Relaxed structures from a DFT study of an As dangling bond (backed by two Ga) near the interface of Al2O3 on As-terminated GaAs(001)

They can include metastable forms and reference structures, such as a clean host or a free molecule. Learned potentials proposed many of the starting structures, and made any amorphous part.

A reaction's end (Al56As56Ga48H5O78, charge +1), relaxed in r2SCAN:
243
Lattice="11.3358 0 0 0 11.3358 0 -0.0883 -0.3394 31.3893" pbc="T T T"
As 9.625 3.472 0.053
As 3.632 3.526 0.278
As 1.118 6.533 0.273
As 7.544 7.318 0.314
As 0.871 0.411 0.383
H 0.053 5.479 0.521
As 10.328 10.03 0.562
As 4.858 10.162 0.742
As 6.568 0.596 0.921
Ga 8.581 5.292 1.397
Ga 11.166 2.529 1.625
Ga 2.706 5.281 1.693
Ga 5.385 2.686 1.754
Ga 0.039 8.079 1.811
Ga 5.901 8.19 1.877
Ga 2.758 11.031 1.885
Ga 8.579 10.951 2.082
As 7.076 3.986 3.002
As 4.238 6.752 3.047
As 9.842 6.691 3.12
As 1.318 3.863 3.155
As 1.443 9.496 3.249
As 4.128 1.177 3.282
As 9.939 1.174 3.296
As 7.145 9.55 3.453
Ga 5.652 5.343 4.489
Ga 8.414 2.589 4.569
Ga 11.273 5.31 4.553
Ga 2.871 8.086 4.611
Ga 0.006 10.985 4.627
Ga 2.717 2.557 4.675
Ga 8.552 8.056 4.71
Ga 5.606 11.052 4.655
As 7.051 1.136 6.018
As 9.856 3.943 6.024
As 4.228 3.967 5.99
As 1.394 6.701 5.994
As 7.03 6.697 6.04
As 4.215 9.577 6.031
As 9.94 9.562 6.049
As 1.378 1.071 6.071
Ga 5.626 2.544 7.416
Ga 11.274 2.5 7.427
Ga 2.808 5.334 7.438
Ga 0.019 8.142 7.43
Ga 5.645 8.172 7.428
Ga 8.479 11.009 7.406
Ga 8.456 5.323 7.465
Ga 2.807 10.991 7.465
As 4.235 1.108 8.843
As 1.374 3.91 8.846
As 4.218 6.767 8.85
As 9.899 6.756 8.843
As 7.066 9.593 8.837
As 9.88 1.082 8.851
As 7.039 3.915 8.876
As 1.396 9.558 8.87
Ga 5.667 11.039 10.244
Ga 11.286 10.97 10.246
Ga 2.808 2.511 10.257
Ga 8.477 2.504 10.263
Ga 11.289 5.326 10.261
Ga 5.64 5.37 10.259
Ga 2.805 8.153 10.284
Ga 8.483 8.171 10.251
As 1.369 1.071 11.632
As 4.243 9.61 11.644
As 7.112 1.074 11.7
As 4.221 3.968 11.673
As 9.832 3.962 11.697
As 1.382 6.715 11.696
As 7.073 6.76 11.69
As 9.866 9.576 11.697
Ga 11.233 2.458 12.996
Ga 5.755 2.631 13.006
Ga 5.685 8.232 13.049
Ga 2.754 10.964 13.03
Ga 2.821 5.352 13.149
Ga 11.249 8.1 13.07
Ga 8.418 5.356 13.203
Ga 8.494 10.983 13.179
As 4.442 1.002 14.246
As 1.325 3.829 14.407
As 1.347 9.526 14.43
As 9.927 1.11 14.518
As 4.283 6.861 14.494
As 9.865 6.771 14.618
As 7.059 9.527 14.595
As 7.008 3.925 14.675
H 3.72 1.955 15.221
Ga 11.18 5.12 15.849
Ga 2.829 8.266 15.883
Ga 0.066 10.994 15.872
Ga 5.741 11.112 15.915
Ga 5.458 5.359 16.027
Ga 8.527 2.464 16.051
Ga 8.537 8.229 16.128
Ga 2.399 2.76 16.332
As 1.826 6.231 16.973
As 3.723 10.273 17.141
As 9.571 10.152 17.16
As 1.792 0.604 17.413
As 10.155 3.621 17.445
As 7.043 1.081 17.524
As 3.605 4.555 17.537
As 7.058 6.674 17.515
H 5.92 2.148 17.646
H 1.296 6.54 18.351
Al 8.719 5.196 18.602
Al 10.03 9.84 19.437
Al 4.245 10.26 19.516
O 9.748 6.099 19.705
Al 6.395 7.384 19.739
O 10.893 8.324 19.962
O 5.057 8.719 20.003
O 5.327 0.282 20.109
O 8.207 4.309 20.145
O 8.393 10.124 20.129
O 2.23 7.467 20.241
O 2.569 10.298 20.167
O 2.731 1.968 20.271
Al 7.264 0.108 20.365
O 5.48 3.243 20.429
Al 1.185 9.057 20.405
O 0.064 10.645 20.421
Al 1.477 0.556 20.452
O 5.133 6.25 20.469
O 8.252 1.585 20.578
Al 4.448 1.787 20.599
O 0.261 1.951 20.623
O 0.363 4.617 20.631
Al 3.938 7.542 20.717
Al 7.249 3.059 20.828
O 2.85 4.665 20.843
Al 1.555 5.892 20.824
O 7.749 7.731 20.803
Al 9.897 4.746 20.946
Al 9.599 7.409 20.933
Al 1.539 3.252 20.968
Al 4.602 4.692 21.163
Al 9.987 1.648 21.308
Al 7.872 9.21 21.896
O 9.696 3.258 22.083
O 9.741 6.045 22.188
O 9.611 8.891 22.159
O 1.066 9.041 22.18
O 7.213 10.9 22.155
O 1.783 0.607 22.304
O 4.401 1.699 22.365
Al 10.937 10.11 22.416
O 10.147 0.389 22.512
O 1.323 6.356 22.533
O 3.761 7.711 22.45
O 7.014 2.898 22.604
O 1.482 3.43 22.907
O 4.865 4.527 22.874
O 4.174 10.242 22.915
Al 3.419 0.379 23.046
Al 2.071 7.901 23.042
O 6.68 8.501 23.177
Al 4.938 8.799 23.281
Al 8.572 3.052 23.439
Al 5.454 2.602 23.468
Al 1.351 1.785 23.599
Al 1.313 5.046 23.731
Al 7.518 0.213 23.788
Al 9.538 5.927 23.918
O 11.218 10.326 24.211
O 8.643 1.537 24.252
O 6.014 0.934 24.381
O 8.492 4.503 24.382
O 2.749 1.116 24.517
O 8.754 7.387 24.468
Al 10.054 0.4 24.567
O -0.032 1.794 24.631
Al 4.608 5.053 24.611
O 2.766 5.601 24.604
O 8.665 10.399 24.581
O 11.101 5.361 24.666
O 2.066 8.485 24.69
Al 6.739 7.654 24.838
O 4.925 8.231 24.95
O 4.944 3.311 24.966
O 6.288 5.924 25.039
Al 9.118 8.873 25.366
Al 0.784 9.514 25.429
Al 3.49 8.995 25.831
Al 7.503 4.883 25.857
Al 5.614 0.361 26.018
O 4.255 10.588 25.95
Al 2.86 0.541 26.21
O 7.567 8.51 26.278
O 10.731 8.738 26.309
Al -0.017 1.98 26.417
Al 2.739 6.024 26.399
O 1.919 10.341 26.426
O 10.306 0.502 26.517
O 4.159 5.036 26.504
Al 10.824 5.119 26.505
O 8.991 5.622 26.619
Al 4.731 3.378 26.744
O 1.713 1.871 26.831
O 6.998 0.052 26.939
O 4.461 1.507 26.855
O 10.61 3.463 26.976
O 6.559 3.82 26.974
O 1.144 5.602 26.975
O 3.172 7.674 26.985
Al 7.703 8.392 28.006
Al 11.113 8.671 28.131
Al 10.329 0.303 28.291
O 3.757 3.147 28.435
Al 8.835 5.656 28.4
O 7.415 6.726 28.499
Al 1.734 2.36 28.579
O 9.4 8.59 28.633
Al 6.945 0.13 28.657
O 11.204 1.765 28.726
Al 6.82 3.563 28.749
O 10.554 5.514 28.667
O 1.045 7.613 28.697
O 0.193 10.33 28.679
Al 4.447 1.391 28.764
Al 2.964 7.702 28.779
O 8.49 4.017 28.886
Al 1.05 5.732 28.916
O 5.142 -0.247 28.997
O 6.239 1.923 29.004
O 8.802 0.002 29.128
O 2.664 0.883 29.077
Al 10.54 3.53 29.074
O 2.915 5.89 29.085
O 1.062 3.89 29.158
O 7.1 9.526 29.239
O 4.843 7.781 29.305
O 5.668 4.849 29.41
O 2.947 9.424 29.388
Al 3.909 4.484 29.645
Al 1.753 10.738 29.564
Al 4.766 9.54 29.745
Al 6.105 6.56 29.753
Al 8.793 9.715 29.976
H 6.856 0.42 30.854

A reaction's end (Al56As56Ga48H5O78, charge +1), relaxed in r2SCAN:
243
Lattice="11.3358 0 0 0 11.3358 0 -0.0883 -0.3394 31.3893" pbc="T T T"
As 9.626 3.475 0.053
As 3.631 3.525 0.276
As 1.12 6.534 0.272
As 7.547 7.323 0.31
As 0.873 0.411 0.381
H 0.056 5.479 0.524
As 10.329 10.031 0.559
As 4.859 10.164 0.741
As 6.569 0.597 0.92
Ga 8.585 5.297 1.396
Ga 11.169 2.53 1.623
Ga 2.709 5.282 1.692
Ga 5.386 2.687 1.753
Ga 0.042 8.081 1.81
Ga 5.904 8.193 1.877
Ga 2.761 11.033 1.885
Ga 8.582 10.953 2.08
As 7.078 3.989 2.998
As 4.243 6.753 3.044
As 9.847 6.694 3.123
As 1.321 3.864 3.155
As 1.448 9.498 3.248
As 4.13 1.179 3.285
As 9.944 1.175 3.294
As 7.149 9.552 3.453
Ga 5.657 5.344 4.487
Ga 8.417 2.591 4.564
Ga 11.278 5.311 4.555
Ga 2.877 8.087 4.608
Ga 0.012 10.986 4.624
Ga 2.719 2.56 4.679
Ga 8.556 8.06 4.713
Ga 5.612 11.054 4.658
As 7.059 1.141 6.018
As 9.858 3.941 6.023
As 4.234 3.97 5.992
As 1.403 6.702 5.994
As 7.033 6.699 6.04
As 4.22 9.577 6.031
As 1.38 1.07 6.074
As 9.947 9.567 6.05
Ga 5.63 2.545 7.417
Ga 11.269 2.496 7.43
Ga 2.819 5.34 7.443
Ga 0.029 8.145 7.427
Ga 5.651 8.173 7.431
Ga 8.492 11.02 7.407
Ga 8.461 5.323 7.462
Ga 2.814 10.992 7.466
As 4.245 1.106 8.843
As 1.377 3.906 8.834
As 9.907 6.757 8.834
As 7.078 9.602 8.828
As 9.883 1.084 8.875
As 7.045 3.917 8.878
As 4.226 6.775 8.863
As 1.404 9.56 8.872
Ga 2.799 2.5 10.246
Ga 11.304 5.328 10.246
Ga 8.496 8.182 10.233
Ga 5.683 11.038 10.245
Ga 8.466 2.509 10.282
Ga 5.649 5.367 10.264
Ga 2.817 8.172 10.299
Ga 11.302 10.965 10.263
As 1.395 1.051 11.648
As 7.103 1.08 11.725
As 4.207 3.961 11.651
As 9.847 3.974 11.694
As 1.386 6.715 11.685
As 7.089 6.785 11.68
As 4.259 9.633 11.654
As 9.876 9.558 11.707
Ga 11.281 2.494 12.975
Ga 5.64 2.551 13.012
Ga 5.686 8.239 13.046
Ga 2.804 5.334 13.133
Ga 11.267 8.081 13.088
Ga 2.857 11.027 13.092
Ga 8.494 5.436 13.174
Ga 8.493 10.966 13.172
As 1.377 3.783 14.417
As 1.447 9.463 14.392
As 10.045 1.023 14.465
As 4.262 1.213 14.464
As 6.865 4.106 14.493
As 4.285 6.848 14.473
As 7.031 9.568 14.597
As 9.917 6.764 14.703
H 7.73 3.22 15.365
Ga 0.25 10.959 15.812
Ga 11.219 4.992 15.893
Ga 2.837 8.182 15.907
Ga 5.63 11.13 15.873
Ga 2.813 2.519 15.978
Ga 5.441 5.414 16.057
Ga 8.525 8.312 16.123
Ga 9.015 1.723 16.558
As 1.892 6.08 16.991
As 9.715 10.231 17.141
As 3.71 10.199 17.157
As 1.888 0.627 17.37
As 3.68 4.379 17.443
As 7.085 6.703 17.509
As 6.962 0.946 17.611
As 10.222 3.555 17.595
H 6.053 2.186 17.697
H 1.427 6.352 18.403
Al 8.688 5.162 18.606
Al 10.03 9.862 19.447
Al 4.227 10.25 19.523
O 9.732 6.086 19.684
Al 6.383 7.381 19.736
O 10.879 8.328 19.931
O 5.05 8.714 20.015
O 5.288 0.274 20.125
O 8.389 10.126 20.099
O 8.168 4.319 20.159
O 2.22 7.469 20.239
O 2.551 10.295 20.173
Al 7.247 0.106 20.33
O 2.71 1.963 20.282
O 5.466 3.23 20.434
Al 1.174 9.052 20.402
O 0.054 10.645 20.438
Al 1.468 0.552 20.47
O 5.12 6.241 20.455
O 8.239 1.585 20.571
Al 4.424 1.781 20.608
O 0.248 1.943 20.636
O 0.351 4.617 20.644
Al 3.928 7.534 20.716
Al 7.231 3.053 20.839
O 2.84 4.662 20.821
Al 1.547 5.89 20.816
O 7.74 7.733 20.792
Al 9.885 4.742 20.938
Al 9.587 7.406 20.909
Al 1.524 3.25 20.965
Al 4.589 4.685 21.155
Al 9.971 1.646 21.312
Al 7.862 9.207 21.889
O 9.677 3.258 22.079
O 9.603 8.891 22.137
O 7.207 10.896 22.135
O 9.73 6.049 22.172
O 1.049 9.028 22.176
O 1.77 0.596 22.317
O 4.383 1.696 22.373
O 3.754 7.703 22.449
Al 10.927 10.108 22.414
O 10.129 0.385 22.515
O 1.322 6.352 22.527
O 7.002 2.891 22.611
O 1.479 3.427 22.906
O 4.85 4.527 22.868
O 4.157 10.233 22.922
Al 2.063 7.897 23.04
Al 3.409 0.373 23.055
O 6.672 8.499 23.171
Al 4.931 8.793 23.277
Al 8.562 3.052 23.442
Al 5.443 2.592 23.471
Al 1.345 1.786 23.604
Al 1.308 5.044 23.726
Al 7.51 0.209 23.772
Al 9.533 5.93 23.904
O 11.205 10.32 24.209
O 8.631 1.535 24.251
O 6.006 0.923 24.376
O 8.486 4.507 24.377
O 2.743 1.117 24.523
O 8.75 7.389 24.459
Al 10.043 0.398 24.566
O -0.041 1.791 24.631
Al 4.601 5.052 24.606
O 2.759 5.6 24.602
O 8.654 10.396 24.572
O 11.094 5.361 24.656
O 2.06 8.484 24.687
Al 6.734 7.654 24.834
O 4.921 8.23 24.947
O 4.942 3.312 24.965
O 6.283 5.924 25.034
Al 9.114 8.873 25.361
Al 0.777 9.512 25.427
Al 3.485 8.993 25.828
Al 7.498 4.887 25.854
Al 5.61 0.356 26.016
O 4.249 10.586 25.955
Al 2.855 0.539 26.214
O 7.563 8.508 26.274
O 10.724 8.736 26.308
Al -0.027 1.978 26.419
Al 2.733 6.023 26.398
O 1.91 10.34 26.423
O 10.296 0.499 26.517
O 4.153 5.035 26.5
Al 10.818 5.119 26.495
O 8.988 5.624 26.616
Al 4.728 3.379 26.742
O 1.705 1.871 26.83
O 6.994 0.049 26.938
O 4.459 1.507 26.852
O 10.604 3.465 26.971
O 6.556 3.823 26.972
O 1.135 5.604 26.97
O 3.167 7.673 26.982
Al 7.699 8.392 28.002
Al 11.108 8.671 28.13
Al 10.322 0.3 28.291
O 3.756 3.147 28.433
Al 8.832 5.657 28.397
O 7.411 6.725 28.495
Al 1.725 2.358 28.577
O 9.395 8.59 28.632
Al 6.941 0.13 28.657
O 11.196 1.765 28.721
Al 6.817 3.564 28.746
O 10.549 5.515 28.67
O 1.041 7.613 28.695
O 0.189 10.329 28.678
Al 4.444 1.392 28.762
Al 2.961 7.701 28.777
O 8.487 4.017 28.883
Al 1.045 5.732 28.913
O 5.139 -0.245 28.998
O 6.238 1.923 29.001
O 8.796 -0.002 29.13
O 2.659 0.883 29.072
Al 10.534 3.532 29.071
O 2.91 5.888 29.079
O 1.057 3.89 29.154
O 7.092 9.523 29.236
O 4.839 7.779 29.305
O 5.665 4.85 29.41
O 2.946 9.423 29.385
Al 3.906 4.485 29.641
Al 1.751 10.736 29.561
Al 4.766 9.54 29.743
Al 6.104 6.561 29.752
Al 8.785 9.71 29.978
H 6.856 0.425 30.853

A reaction's end (Al56As56Ga48H5O78, charge +1), relaxed in r2SCAN:
243
Lattice="11.3358 0 0 0 11.3358 0 -0.0883 -0.3394 31.3893" pbc="T T T"
As 9.622 3.461 0.05
As 3.635 3.517 0.272
As 1.118 6.522 0.273
As 7.54 7.302 0.314
As 0.871 0.397 0.384
H 0.052 5.467 0.515
As 10.326 10.016 0.557
As 4.854 10.148 0.742
As 6.564 0.581 0.924
Ga 8.576 5.274 1.401
Ga 11.162 2.513 1.625
Ga 2.703 5.264 1.694
Ga 5.38 2.67 1.76
Ga 0.036 8.062 1.816
Ga 5.896 8.171 1.877
Ga 2.756 11.013 1.892
Ga 8.576 10.932 2.082
As 7.074 3.965 3.01
As 4.236 6.731 3.05
As 9.839 6.671 3.126
As 1.316 3.842 3.156
As 4.126 1.158 3.291
As 9.938 1.155 3.296
As 1.439 9.478 3.256
As 7.143 9.529 3.452
Ga 5.648 5.32 4.497
Ga 8.413 2.563 4.578
Ga 11.271 5.286 4.56
Ga 2.868 8.062 4.617
Ga 0 10.966 4.635
Ga 2.711 2.537 4.684
Ga 8.546 8.035 4.718
Ga 5.607 11.027 4.663
As 7.057 1.104 6.029
As 4.226 3.943 6.001
As 9.856 3.916 6.032
As 1.396 6.673 6.003
As 7.025 6.674 6.048
As 4.215 9.55 6.038
As 1.372 1.049 6.082
As 9.934 9.54 6.058
Ga 5.625 2.51 7.419
Ga 11.268 2.473 7.448
Ga 0.016 8.117 7.432
Ga 5.64 8.142 7.445
Ga 8.48 10.98 7.435
Ga 2.809 5.31 7.459
Ga 8.451 5.294 7.469
Ga 2.806 10.966 7.469
As 4.238 1.075 8.848
As 9.896 6.728 8.841
As 9.882 1.054 8.886
As 1.377 3.878 8.865
As 7.037 3.878 8.876
As 4.217 6.743 8.88
As 1.396 9.53 8.87
As 7.058 9.56 8.863
Ga 2.817 2.471 10.273
Ga 8.455 2.472 10.288
Ga 5.639 5.315 10.269
Ga 11.287 5.307 10.263
Ga 2.797 8.143 10.307
Ga 8.48 8.126 10.263
Ga -0.025 10.939 10.27
Ga 5.651 11.004 10.27
As 1.425 1.006 11.666
As 7.072 1.056 11.726
As 4.224 3.923 11.693
As 9.836 3.937 11.697
As 1.373 6.695 11.706
As 7.088 6.685 11.701
As 9.873 9.536 11.697
As 4.215 9.599 11.687
Ga 11.298 2.459 12.943
Ga 5.649 8.145 13
Ga 5.685 2.55 13.087
Ga 2.791 5.299 13.141
Ga 11.25 8.076 13.093
Ga 8.486 10.95 13.14
Ga 8.438 5.296 13.245
Ga 2.844 10.995 13.182
As 9.949 1.108 14.43
As 1.352 3.763 14.423
As 4.312 1.179 14.53
As 4.265 6.804 14.483
As 1.327 9.49 14.491
As 7.002 9.491 14.498
As 7.018 3.852 14.7
As 9.899 6.725 14.666
Ga 0.078 11.093 15.842
Ga 11.215 5.02 15.904
Ga 2.821 8.182 15.915
Ga 5.742 11.055 15.893
Ga 8.587 2.386 16.027
Ga 2.796 2.499 15.976
Ga 5.455 5.303 16.01
Ga 8.4 8.165 16.027
As 1.893 6.072 17.002
As 9.473 10.148 17.122
As 3.719 10.205 17.146
As 7.596 0.468 17.423
As 1.841 0.616 17.382
As 3.655 4.363 17.436
As 10.114 3.569 17.498
As 7.023 6.667 17.511
H 6.601 2.857 17.838
H 6.063 3.328 18.068
H 1.408 6.305 18.418
Al 8.699 5.203 18.595
Al 10.015 9.891 19.454
Al 4.253 10.287 19.5
O 9.748 6.117 19.681
Al 6.386 7.408 19.732
O 10.88 8.368 19.894
O 5.067 8.753 20.017
O 5.346 0.335 20.051
O 8.185 4.353 20.163
O 2.222 7.505 20.225
O 8.411 10.142 20.158
O 2.581 10.332 20.172
Al 7.268 0.124 20.342
O 2.729 1.994 20.271
Al 1.482 0.586 20.436
O 5.472 3.27 20.449
Al 1.187 9.092 20.379
O 0.068 10.678 20.379
O 5.118 6.277 20.454
O 8.231 1.617 20.558
Al 4.444 1.813 20.597
O 0.257 1.974 20.616
O 0.355 4.639 20.627
Al 3.931 7.576 20.704
Al 7.24 3.092 20.844
O 2.843 4.692 20.816
Al 1.549 5.918 20.795
O 7.747 7.754 20.787
Al 9.889 4.768 20.935
Al 9.594 7.43 20.901
Al 1.533 3.278 20.956
Al 4.589 4.722 21.16
Al 9.979 1.673 21.294
Al 7.873 9.225 21.897
O 9.684 3.277 22.074
O 9.62 8.9 22.139
O 7.202 10.916 22.143
O 9.737 6.072 22.169
O 1.052 9.062 22.153
O 1.772 0.624 22.295
O 4.403 1.7 22.359
O 3.753 7.731 22.438
Al 10.931 10.127 22.417
O 10.137 0.401 22.487
O 1.322 6.378 22.511
O 7.009 2.914 22.615
O 1.481 3.45 22.895
O 4.851 4.554 22.869
O 4.169 10.256 22.909
Al 3.406 0.389 23.036
Al 2.062 7.924 23.022
O 6.677 8.515 23.171
Al 4.935 8.813 23.271
Al 8.572 3.069 23.441
Al 5.45 2.602 23.471
Al 1.347 1.806 23.59
Al 1.311 5.069 23.713
Al 7.515 0.226 23.776
Al 9.536 5.948 23.9
O 8.642 1.548 24.243
O 11.215 10.346 24.203
O 6.015 0.945 24.38
O 8.494 4.523 24.377
O 2.744 1.13 24.508
O 8.75 7.404 24.458
Al 10.05 0.415 24.57
O -0.036 1.808 24.624
Al 4.6 5.067 24.606
O 11.098 5.381 24.648
O 2.757 5.618 24.597
O 8.663 10.409 24.567
O 2.058 8.505 24.672
Al 6.732 7.667 24.833
O 4.919 8.243 24.939
O 4.934 3.323 24.959
O 6.285 5.937 25.036
Al 9.111 8.886 25.364
Al 0.779 9.529 25.422
Al 3.483 9.007 25.821
Al 7.503 4.901 25.854
O 4.252 10.599 25.941
Al 5.612 0.368 26.015
Al 2.859 0.553 26.201
O 7.561 8.521 26.274
O 10.726 8.752 26.301
Al -0.019 1.993 26.415
Al 2.73 6.034 26.393
O 1.916 10.352 26.416
O 10.303 0.513 26.509
O 4.15 5.046 26.497
Al 10.819 5.13 26.487
O 8.992 5.638 26.618
Al 4.726 3.389 26.738
O 4.46 1.516 26.849
O 1.712 1.883 26.821
O 6.996 0.056 26.936
O 10.605 3.477 26.961
O 6.556 3.831 26.965
O 1.132 5.617 26.969
O 3.162 7.686 26.974
Al 7.699 8.399 28.003
Al 11.111 8.68 28.125
Al 10.326 0.312 28.284
O 3.75 3.154 28.429
Al 8.834 5.664 28.401
O 7.411 6.732 28.494
Al 1.735 2.37 28.57
O 9.397 8.598 28.625
Al 6.942 0.137 28.656
O 11.201 1.776 28.709
Al 6.817 3.57 28.741
O 10.549 5.519 28.681
O 1.041 7.621 28.693
O 0.191 10.339 28.67
Al 4.443 1.398 28.761
Al 2.961 7.709 28.771
O 8.486 4.024 28.879
Al 1.044 5.741 28.915
O 5.14 -0.24 28.995
O 6.237 1.93 28.996
O 8.801 0.009 29.122
O 2.659 0.889 29.068
Al 10.538 3.54 29.075
O 2.911 5.897 29.076
O 1.061 3.897 29.151
O 7.099 9.533 29.236
O 4.841 7.787 29.295
O 5.661 4.854 29.4
O 2.946 9.43 29.38
Al 3.904 4.49 29.641
Al 1.751 10.744 29.56
Al 6.101 6.564 29.749
Al 4.763 9.545 29.742
Al 8.793 9.723 29.97
H 6.852 0.411 30.857

A reaction's end (Al56As56Ga48H5O78, charge +1), relaxed in r2SCAN:
243
Lattice="11.3358 0 0 0 11.3358 0 -0.0883 -0.3394 31.3893" pbc="T T T"
As 9.631 3.47 0.049
As 3.641 3.52 0.275
As 1.123 6.526 0.271
As 7.556 7.32 0.31
As 0.88 0.409 0.382
H 0.059 5.472 0.523
As 10.337 10.027 0.559
As 4.866 10.16 0.741
As 6.577 0.593 0.922
Ga 8.591 5.29 1.394
Ga 11.173 2.524 1.621
Ga 2.714 5.274 1.691
Ga 5.393 2.682 1.755
Ga 0.048 8.075 1.809
Ga 5.91 8.187 1.875
Ga 2.767 11.027 1.883
Ga 8.588 10.946 2.081
As 7.085 3.982 2.998
As 4.249 6.746 3.041
As 9.852 6.686 3.118
As 1.326 3.856 3.152
As 1.453 9.491 3.245
As 4.136 1.171 3.282
As 9.949 1.17 3.292
As 7.155 9.544 3.451
Ga 5.662 5.337 4.485
Ga 8.423 2.582 4.566
Ga 11.283 5.302 4.551
Ga 2.882 8.079 4.606
Ga 0.015 10.978 4.622
Ga 2.723 2.549 4.674
Ga 8.561 8.049 4.708
Ga 5.616 11.046 4.654
As 7.063 1.129 6.015
As 9.865 3.934 6.021
As 4.239 3.958 5.983
As 1.407 6.692 5.989
As 7.039 6.69 6.037
As 4.225 9.569 6.027
As 9.95 9.555 6.044
As 1.384 1.061 6.071
Ga 5.635 2.537 7.411
Ga 11.276 2.487 7.429
Ga 2.821 5.324 7.431
Ga 0.031 8.134 7.422
Ga 5.657 8.166 7.427
Ga 8.491 11.001 7.404
Ga 8.467 5.314 7.462
Ga 2.817 10.982 7.461
As 4.247 1.099 8.835
As 1.384 3.899 8.835
As 9.912 6.75 8.835
As 4.233 6.754 8.844
As 7.079 9.587 8.835
As 9.883 1.069 8.86
As 7.051 3.904 8.871
As 1.405 9.547 8.864
Ga 2.811 2.496 10.245
Ga 11.301 5.315 10.247
Ga 8.499 8.163 10.246
Ga 5.681 11.038 10.241
Ga 11.297 10.953 10.249
Ga 8.468 2.487 10.272
Ga 5.662 5.362 10.256
Ga 2.818 8.14 10.272
As 1.391 1.049 11.627
As 4.26 9.593 11.617
As 7.096 1.077 11.723
As 4.238 3.949 11.651
As 9.839 3.955 11.682
As 1.391 6.702 11.684
As 7.101 6.749 11.691
As 9.873 9.563 11.704
Ga 11.24 2.448 12.963
Ga 5.705 2.603 13.048
Ga 5.715 8.242 13.024
Ga 2.829 10.968 13.021
Ga 2.847 5.332 13.108
Ga 11.259 8.076 13.068
Ga 8.445 5.341 13.21
Ga 8.499 10.985 13.178
As 4.315 1.108 14.357
As 1.353 3.812 14.388
As 4.309 6.855 14.446
As 1.375 9.515 14.386
As 9.947 1.107 14.515
As 9.91 6.73 14.645
As 7.055 9.546 14.593
As 7.023 3.912 14.671
Ga 2.551 2.113 15.629
Ga 2.848 8.247 15.828
Ga 0.078 10.946 15.849
Ga 11.208 5.033 15.902
Ga 5.685 11.131 15.893
Ga 5.556 5.438 15.989
Ga 8.528 2.446 16.064
Ga 8.562 8.245 16.105
H 3.228 3.529 16.845
As 1.866 6.234 16.955
As 3.727 10.199 17.139
As 9.574 10.166 17.152
As 1.851 0.56 17.355
As 7.03 1.057 17.523
As 10.133 3.585 17.498
As 7.094 6.724 17.52
As 3.765 4.768 17.614
H 5.93 2.142 17.67
H 1.357 6.587 18.329
Al 8.716 5.207 18.605
Al 10.037 9.851 19.43
Al 4.243 10.265 19.512
O 9.75 6.109 19.707
Al 6.396 7.402 19.743
O 10.897 8.335 19.963
O 5.058 8.73 20.018
O 5.318 0.289 20.104
O 8.404 10.135 20.123
O 8.193 4.333 20.155
O 2.232 7.478 20.247
O 2.567 10.321 20.168
Al 7.268 0.121 20.339
O 2.725 1.972 20.276
O 5.475 3.25 20.431
Al 1.186 9.071 20.406
O 0.07 10.659 20.417
Al 1.48 0.564 20.5
O 5.132 6.259 20.468
O 8.254 1.599 20.574
Al 4.444 1.792 20.601
O 0.265 1.957 20.64
O 0.364 4.628 20.638
Al 3.94 7.552 20.727
Al 7.247 3.07 20.829
O 2.85 4.675 20.846
Al 1.555 5.904 20.835
O 7.751 7.744 20.805
Al 9.894 4.757 20.948
Al 9.6 7.42 20.933
Al 1.537 3.263 20.976
Al 4.603 4.7 21.168
Al 9.984 1.657 21.311
Al 7.873 9.225 21.894
O 9.694 3.269 22.083
O 7.213 10.914 22.143
O 9.744 6.057 22.191
O 9.611 8.899 22.16
O 1.068 9.055 22.181
O 1.787 0.616 22.329
O 4.402 1.709 22.368
Al 10.932 10.115 22.425
O 10.148 0.396 22.513
O 1.325 6.37 22.542
O 3.763 7.719 22.458
O 7.014 2.907 22.605
O 1.486 3.442 22.916
O 4.866 4.538 22.878
O 4.167 10.248 22.924
Al 2.072 7.916 23.048
Al 3.429 0.393 23.064
O 6.682 8.515 23.178
Al 4.942 8.81 23.286
Al 8.572 3.064 23.44
Al 5.457 2.613 23.47
Al 1.358 1.802 23.618
Al 1.316 5.059 23.741
Al 7.519 0.223 23.779
Al 9.541 5.938 23.921
O 8.643 1.547 24.249
O 11.214 10.332 24.217
O 6.015 0.939 24.38
O 8.493 4.514 24.383
O 2.761 1.136 24.53
O 8.756 7.399 24.469
Al 10.053 0.41 24.574
O -0.03 1.801 24.642
Al 4.612 5.064 24.617
O 2.771 5.612 24.61
O 8.664 10.41 24.577
O 11.103 5.373 24.672
O 2.068 8.498 24.695
Al 6.745 7.665 24.839
O 4.952 3.322 24.969
O 6.292 5.935 25.041
O 4.93 8.242 24.954
Al 9.122 8.886 25.367
Al 0.786 9.526 25.437
Al 3.495 9.004 25.835
Al 7.506 4.894 25.86
Al 5.62 0.369 26.02
O 4.259 10.598 25.957
Al 2.866 0.553 26.221
O 7.57 8.523 26.279
O 10.733 8.745 26.314
Al -0.018 1.986 26.432
Al 2.744 6.031 26.407
O 1.92 10.355 26.43
O 10.304 0.507 26.521
O 4.165 5.044 26.508
Al 10.827 5.13 26.513
O 8.994 5.633 26.62
Al 4.737 3.387 26.748
O 1.717 1.885 26.833
O 7.004 0.063 26.942
O 4.47 1.517 26.859
O 10.609 3.473 26.98
O 6.564 3.829 26.977
O 1.148 5.61 26.979
O 3.176 7.683 26.987
Al 7.705 8.4 28.006
Al 11.115 8.675 28.136
Al 10.331 0.305 28.295
O 3.758 3.155 28.438
Al 8.838 5.667 28.402
O 7.415 6.733 28.495
Al 1.743 2.37 28.581
O 9.401 8.595 28.636
Al 6.95 0.139 28.661
O 11.208 1.77 28.718
O 10.557 5.526 28.664
O 1.05 7.62 28.702
O 0.197 10.334 28.681
Al 4.453 1.4 28.77
Al 6.826 3.572 28.752
Al 2.97 7.709 28.782
O 8.494 4.029 28.888
Al 1.054 5.74 28.922
O 5.148 -0.237 29
O 6.245 1.932 29.007
O 8.804 0.004 29.134
O 2.668 0.889 29.073
Al 10.542 3.536 29.071
O 2.92 5.896 29.086
O 1.063 3.897 29.159
O 7.099 9.531 29.24
O 4.848 7.786 29.306
O 5.671 4.856 29.412
O 2.956 9.431 29.387
Al 3.914 4.491 29.648
Al 1.759 10.743 29.562
Al 4.776 9.546 29.744
Al 6.11 6.567 29.753
Al 8.792 9.716 29.982
H 6.864 0.421 30.855
